Relaxed structures from a DFT study of an O vacancy near the interface of orthorhombic Hf0.5Zr0.5O2(100) on amorphous SiO2

They can include metastable forms and reference structures, such as a clean host or a free molecule. Learned potentials proposed many of the starting structures, and made any amorphous part.

A periodic cell (Hf50O347Si74Zr50, charge +1, net moment 1 μB), relaxed in HSE06:
521
Lattice="11.3553 11.343 0 -11.2586 11.343 0 0 0 25.8547" pbc="T T T"
O -1.612 7.971 0.007
O -0.105 10.25 0.049
O -1.568 19.313 0.026
O -0.055 21.591 0.059
O 2.887 5.992 0.162
O -6.348 7.641 0.238
O 4.964 7.639 0.239
O -4.508 12.396 0.201
O 6.792 12.404 0.179
O 2.931 17.336 0.167
O 0.352 6.767 0.316
O -4.034 8.837 0.253
O 7.274 8.838 0.272
O -1.944 13.223 0.296
O 9.362 13.22 0.287
O 0.396 18.112 0.328
O -8.852 10.911 0.38
O 2.453 10.915 0.377
O -6.358 15.456 0.439
O 4.952 15.474 0.415
Hf 1.098 4.958 0.948
Zr -2.185 4.11 0.952
Zr -8.835 13.165 0.959
Zr 2.468 13.167 0.954
Zr -2.142 15.456 0.967
Hf 1.147 16.306 0.956
Hf -7.748 9.279 1.052
Hf 3.564 9.288 1.058
Zr -0.005 8.582 1.188
Zr 0.035 19.926 1.206
Zr 4.657 5.835 1.296
Zr -4.471 10.671 1.288
Zr 6.84 10.687 1.282
Zr 4.697 17.18 1.303
Hf -3.074 7.382 1.391
Hf -0.791 11.938 1.44
Hf 10.515 11.937 1.441
Hf -5.335 14.11 1.394
Hf 5.967 14.122 1.367
Hf -3.028 18.727 1.416
O -0.389 3.7 1.846
O -2.512 10.739 1.76
O 8.793 10.739 1.759
O -7.007 12.938 1.795
O 4.295 12.957 1.796
O -4.713 6.199 1.876
O 1.863 8.455 1.894
O -0.346 15.041 1.856
O -4.664 17.528 1.889
O 1.907 19.791 1.893
O 2.027 3.398 2.45
O -5.99 10.082 2.409
O 5.341 10.09 2.423
O 0.987 12.422 2.449
O 7.742 14.667 2.435
O 0.935 1.083 2.466
O -1.395 7.915 2.547
O -3.556 14.655 2.463
O 2.067 14.741 2.453
O -2.416 5.602 2.586
O -2.367 16.942 2.605
O -1.347 19.263 2.571
O 3.235 5.573 2.67
O -7.151 7.909 2.661
O 4.163 7.917 2.662
O -0.271 10.215 2.682
O 6.533 12.37 2.749
O 3.258 16.92 2.666
O -0.229 21.566 2.696
O -4.77 12.351 2.783
O 0.721 6.136 2.933
O -3.818 8.698 2.947
O 0.757 17.481 2.947
O 7.496 8.672 2.977
O -8.293 10.736 3.038
O 3.04 10.738 3.024
O -5.945 15.356 3.04
O 5.345 15.38 3.013
O -1.508 1.624 3.108
O -1.456 12.959 3.131
Zr 0.267 2.843 3.616
Zr 2.435 7.309 3.609
Zr -6.675 11.838 3.618
Zr 4.664 11.86 3.619
Zr 0.31 14.187 3.616
Zr 2.468 18.662 3.614
Zr -4.245 5.111 3.653
Zr -2.043 9.675 3.699
Zr 9.267 9.689 3.728
Zr -4.194 16.448 3.673
Hf 1.287 10.853 3.949
Hf 3.445 4.067 4.03
Hf -0.993 6.284 4.005
Hf -5.656 8.587 3.959
Hf 5.655 8.59 3.97
Hf -10.054 10.876 3.987
Hf 8.008 13.154 4.022
Hf 3.48 15.413 4.024
Hf -0.951 17.636 4.028
Hf -3.3 13.15 4.05
O -0.953 4.237 4.522
O -5.457 6.54 4.478
O 5.844 6.531 4.488
O 1.286 8.776 4.503
O 8.107 11.102 4.535
O -7.736 13.327 4.476
O 3.557 13.323 4.483
O -0.9 15.579 4.55
O 1.31 20.134 4.511
O -3.14 11.109 4.569
O 0.517 1.281 5.033
O -1.72 8.076 5.039
O -6.224 10.34 5.029
O 5.064 10.347 5.036
O 0.582 12.593 4.993
O 2.772 5.81 5.129
O -3.934 14.896 5.104
O 7.357 14.9 5.06
O 2.806 17.152 5.124
O -1.68 19.435 5.062
O 1.694 3.546 5.238
O -2.822 5.817 5.219
O -0.558 10.325 5.234
O 1.732 14.878 5.249
O -2.774 17.166 5.235
O -7.346 8.075 5.263
O 3.966 8.077 5.271
O 6.247 12.636 5.339
O -0.536 21.72 5.276
O -5.023 12.626 5.384
O -4.307 8.837 5.65
O 0.202 6.52 5.709
O 6.971 8.829 5.676
O -8.821 11.093 5.713
O 2.457 11.084 5.724
O -6.554 15.601 5.733
O 4.75 15.616 5.71
O 0.24 17.874 5.727
O -2.047 13.373 5.826
O 9.231 13.372 5.755
Zr -2.187 4.081 6.298
Zr 4.583 6.343 6.287
Zr 0.108 8.585 6.26
Zr -4.436 10.873 6.304
Zr 6.857 10.89 6.29
Zr -8.95 13.14 6.284
Zr 2.353 13.129 6.292
Zr -2.131 15.43 6.328
Zr 4.633 17.687 6.282
Zr 0.126 19.975 6.272
Hf -0.854 11.895 6.476
Hf -3.17 7.427 6.575
Hf -7.656 9.673 6.601
Hf 3.658 9.681 6.609
Hf 10.418 11.979 6.613
Hf -3.133 18.774 6.594
Hf 1.383 5.129 6.665
Hf -5.387 14.219 6.691
Hf 5.917 14.228 6.658
Hf 1.424 16.484 6.657
O -4.871 6.267 7.112
O 1.938 8.565 7.133
O -4.827 17.582 7.125
O 1.973 19.913 7.133
O -0.353 3.998 7.175
O -2.605 10.93 7.206
O 8.676 10.856 7.182
O -7.126 13.108 7.19
O 4.182 13.113 7.187
O -0.307 15.331 7.215
O 0.829 1.142 7.599
O -1.41 7.974 7.629
O -5.911 10.245 7.644
O 0.741 12.571 7.584
O -1.365 19.311 7.643
O 3.161 5.667 7.704
O 5.396 10.258 7.659
O 7.681 14.795 7.716
O 3.201 17.021 7.691
O -2.525 5.708 7.838
O -0.254 10.227 7.792
O -3.584 14.746 7.791
O -0.227 21.571 7.83
O 1.991 3.408 7.949
O -7.031 7.996 7.867
O 4.276 8 7.875
O 2.07 14.752 7.939
O -2.485 17.046 7.851
O -4.772 12.511 8.028
O 6.567 12.525 7.982
O 0.767 6.298 8.328
O -3.776 8.636 8.288
O 7.519 8.589 8.322
O 3.043 10.891 8.343
O 0.816 17.621 8.345
O -1.529 1.779 8.419
O -8.245 10.829 8.364
O -5.988 15.308 8.445
O 5.307 15.332 8.41
Zr -4.352 5.24 8.907
Zr 2.511 7.444 8.886
Zr -2.068 9.761 8.869
Zr 9.218 9.755 8.886
Zr -4.316 16.594 8.928
Zr 2.553 18.797 8.879
Zr 0.18 2.898 8.952
Zr -6.563 11.98 8.952
Zr 4.791 12.009 8.959
Zr 0.306 14.312 8.989
Hf 1.211 10.84 9.14
Hf -1.085 6.436 9.174
Hf -10.096 10.842 9.151
Hf -1.041 17.788 9.181
Hf -5.592 8.732 9.275
Hf 5.704 8.73 9.294
Hf 3.505 15.414 9.348
Hf 3.431 4.054 9.365
Hf -3.454 13.317 9.445
Hf 7.985 13.291 9.35
O 1.229 8.799 9.647
O -5.578 6.646 9.679
O 5.707 6.632 9.695
O 1.264 20.133 9.654
O -0.977 4.38 9.828
O -0.939 15.736 9.828
O -2.924 11.363 9.948
O 8.303 11.301 9.97
O -7.719 13.326 9.997
O 3.586 13.343 9.996
O 0.638 1.236 10.108
O 0.66 12.591 10.08
O -1.691 8.179 10.213
O -6.116 10.497 10.244
O 5.157 10.496 10.244
O -1.653 19.525 10.233
O 2.734 5.848 10.261
O -0.578 10.393 10.346
O 2.796 17.198 10.255
O -2.88 5.997 10.391
O 7.363 15.075 10.404
O -2.837 17.345 10.404
O -0.541 21.746 10.364
O -7.4 8.231 10.537
O 3.898 8.224 10.549
O -3.986 15.102 10.476
O 1.617 3.561 10.635
O 6.248 12.825 10.628
O 1.659 14.921 10.62
O -5.051 12.831 10.68
O -4.24 9.016 10.909
O 7.025 8.991 10.937
O 0.021 6.584 11.003
O 4.732 15.687 11.041
O 0.06 17.926 11.013
O -2.141 2.239 11.14
O -9.026 10.874 11.117
O 2.26 10.88 11.106
O -2.06 13.611 11.062
O -6.612 15.67 11.074
Zr 0.135 8.691 11.441
Zr 4.517 17.784 11.44
Zr 0.172 20.035 11.446
Zr -2.259 4.305 11.492
Zr 4.451 6.432 11.46
Zr -9.086 12.92 11.521
Zr 2.227 12.909 11.513
Zr -2.209 15.668 11.498
Hf -1.274 11.794 11.624
Zr -4.584 10.97 11.724
Zr 6.741 10.997 11.68
Hf 10.036 11.782 11.669
Hf -3.058 7.59 11.814
Hf -3.027 18.937 11.838
Hf 1.23 5.288 11.859
Hf 1.29 16.651 11.861
O -4.911 6.439 12.14
Hf 5.961 14.419 12.11
O 6.381 6.412 12.161
Hf -5.367 14.446 12.18
O 1.823 8.283 12.282
Hf -7.964 9.521 12.314
Hf 3.357 9.539 12.314
O 1.867 19.602 12.277
O -0.445 4.017 12.52
O -0.388 15.372 12.512
O 0.272 1.512 12.604
O -2.862 11.219 12.575
O 8.453 11.156 12.59
O 0.318 12.866 12.575
O 2.996 5.853 12.841
O 3.071 17.195 12.83
O -1.415 8.222 12.869
O -0.372 10.373 12.92
O -1.369 19.56 12.881
O -0.296 21.7 12.943
O -2.522 5.847 12.978
O -7.805 12.388 12.981
O 3.514 12.354 12.956
O -2.48 17.187 12.995
O -6.157 10.44 13.09
O 5.17 10.426 13.08
O 6.128 12.642 13.133
O -6.682 7.793 13.163
O 4.618 7.78 13.18
O -5.198 12.654 13.168
O 7.497 15.206 13.22
O 1.881 3.313 13.292
O 1.943 14.648 13.262
O -3.798 15.192 13.262
Si 0.272 2.894 13.421
Si 0.33 14.242 13.402
O 7.288 8.331 13.52
O -4.02 8.37 13.484
Si -5.187 7.307 13.55
Si 6.108 7.282 13.572
O -6.74 14.821 13.618
O 4.575 14.784 13.558
O 0.786 5.896 13.765
Si -6.494 11.892 13.802
Si 4.837 11.879 13.781
O 0.866 17.224 13.773
Si -0.984 9.323 14.009
Si -0.922 20.649 14.024
Si -3.489 5.207 14.136
O -8.604 9.887 14.171
O 2.708 9.899 14.172
Si -3.437 16.545 14.163
Si 2.257 6.168 14.327
Si 2.341 17.496 14.324
Si 3.14 3.553 14.416
Si 3.214 14.875 14.379
O -4.801 6.099 14.598
O -4.762 17.417 14.621
O 0.302 8.779 14.799
O 0.36 20.086 14.81
O -0.293 2.682 14.866
O -0.225 14.035 14.85
O -2.118 9.619 15.122
O 9.209 9.616 15.138
O 2.858 4.934 15.19
O 2.517 7.487 15.191
Si 1.867 8.976 15.179
O 2.952 16.254 15.167
O 2.594 18.815 15.191
Si 1.925 20.296 15.18
O -6.53 12.035 15.425
O 4.799 12.034 15.403
O -2.619 5.018 15.476
O -8.408 13.736 15.505
O 2.908 13.715 15.466
O -2.56 16.366 15.499
O -10.905 11.649 15.992
O 0.389 11.656 15.977
Si -0.264 1.775 16.203
Si -0.207 13.133 16.19
O -1.797 7.374 16.446
Si -7.172 13.197 16.392
Si 4.14 13.188 16.367
O 5.096 14.503 16.534
O -1.735 18.717 16.469
Si -2.107 8.961 16.621
O 9.542 12.924 16.606
O -1.758 12.955 16.591
O -6.203 14.502 16.559
Si -2.038 20.305 16.638
Si -1.91 5.79 16.726
O 1.771 9.586 16.694
Si -1.847 17.134 16.747
O 1.839 20.911 16.692
O -0.519 5.029 17.057
Si 0.527 10.518 17.148
O -0.453 16.378 17.067
Si 0.605 21.85 17.156
O 0.523 2.648 17.308
O 0.59 14 17.293
O 7.528 14.416 17.326
O -3.53 9.156 17.423
O 7.798 9.161 17.436
O -0.871 9.7 17.38
O -3.769 14.412 17.358
O -0.796 21.039 17.395
Si -5.227 14.925 17.778
Si 6.07 14.927 17.753
O 3.707 12.749 17.87
O -7.599 12.753 17.893
Si -2.551 13.519 17.875
Si 8.732 13.517 17.867
Si -0.24 3.824 18.119
O -2.699 5.585 18.102
Si -0.169 15.167 18.12
O 6.124 16.502 18.149
O -2.633 16.92 18.123
O -5.169 16.501 18.169
O -10.429 11.325 18.515
O 0.811 11.356 18.505
O -1.588 3.109 18.7
O -3.127 12.274 18.706
O 8.125 12.29 18.705
O -1.511 14.448 18.708
Si -4.243 8.919 18.893
Si 7.088 8.92 18.903
Si -3.992 5.815 19.003
O 5.587 14.092 19.045
Si -3.928 17.156 19.021
O -5.712 14.09 19.07
O -5.855 9.059 19.187
O 5.475 9.062 19.192
O 0.653 4.327 19.337
O -4.012 7.385 19.292
O 7.317 7.385 19.303
Si 4.282 13.192 19.341
O 0.724 15.67 19.339
Si -7.018 13.19 19.361
O 1.291 6.884 19.687
O 1.327 18.235 19.699
O -3.531 9.957 19.904
O 7.803 9.957 19.913
O 0.601 9.362 20.029
Si 0.316 10.931 19.985
Si -2.802 11.387 20.009
Si 8.505 11.403 19.994
Si 0.371 22.281 19.983
O 10.079 11.246 20.092
O -6.565 11.872 20.148
O 4.734 11.876 20.133
O 0.603 20.705 20.077
O -1.239 11.181 20.169
O -3.857 5.063 20.418
Si 1.163 5.424 20.373
O -8.227 8.715 20.426
O 3.105 8.694 20.424
O -7.97 13.996 20.409
O 3.33 14.002 20.389
O -3.8 16.407 20.439
Si 1.215 16.771 20.379
Si 1.565 8.218 20.563
Si -6.622 8.788 20.613
Si 4.707 8.789 20.616
Si 1.594 19.568 20.581
O 2.628 5.082 20.925
O 2.684 16.435 20.926
O 1.053 11.752 21.145
O -10.266 11.758 21.155
O -6.184 15.698 21.242
O 5.125 15.679 21.236
O -3.278 12.213 21.288
O 8.051 12.212 21.29
Si 3.562 3.897 21.444
O -6.115 7.441 21.36
O 5.223 7.449 21.368
Si 3.609 15.237 21.435
O 0.19 5.518 21.667
O -6.247 9.931 21.703
O 5.067 9.941 21.699
Si -6.576 11.498 21.726
Si 4.734 11.509 21.713
Si -4.677 15.952 21.713
Si 6.631 15.951 21.699
O 0.239 16.854 21.674
O 1.058 7.943 22.082
O 1.108 19.276 22.104
O -4.038 14.589 22.272
O 7.286 14.596 22.26
O -7.997 11.751 22.391
O 3.316 11.763 22.386
Si -4.025 12.995 22.446
Si 7.292 13.002 22.434
O 5.797 12.405 22.532
Si -9.569 11.973 22.578
Si 1.742 11.974 22.571
O -5.516 12.39 22.555
O -4.801 5.764 22.834
Si 0.46 6.623 22.826
Si 0.503 17.955 22.839
Si -5.835 7.011 22.897
Si 5.486 7.017 22.906
O -4.747 17.104 22.852
O 3.349 3.657 23.038
O 3.392 14.995 23.029
O 1.384 2.104 23.174
O 1.428 13.446 23.169
O 4.11 6.679 23.667
O -0.895 6.757 23.689
O -10.077 10.899 23.691
O 1.238 10.898 23.684
O 4.151 18.009 23.667
O -0.852 18.093 23.701
O -5.129 8.208 23.755
O 6.193 8.212 23.766
O -3.185 12.739 23.81
O 8.128 12.738 23.799
O 1.629 6.227 23.854
O 1.67 17.553 23.866
Si 2.497 2.83 24.142
Si 2.54 14.174 24.137
Si 2.843 6.936 24.671
Si 2.887 18.272 24.671
O -7.955 13.068 24.982
O 3.349 13.07 24.978
O 2.682 8.461 25.18
O 2.728 19.799 25.173
Si -1.105 6.43 25.275
Si -5.417 8.667 25.257
Si 5.898 8.668 25.266
Si -10.162 11.083 25.275
Si 1.145 11.087 25.268
Si -3.328 13.238 25.31
Si 7.981 13.24 25.297
Si -1.061 17.773 25.29
O 1.867 3.563 25.501
O -0.617 4.786 25.536
O 1.913 14.907 25.501
O -6.085 10.09 25.649
O -0.573 16.129 25.552
O 5.224 10.09 25.654
O -3.816 14.736 25.683
O 7.497 14.741 25.661
O 0.597 1.204 25.801
O -2.652 5.883 25.829
O 0.64 12.55 25.791
O -2.608 17.227 25.845
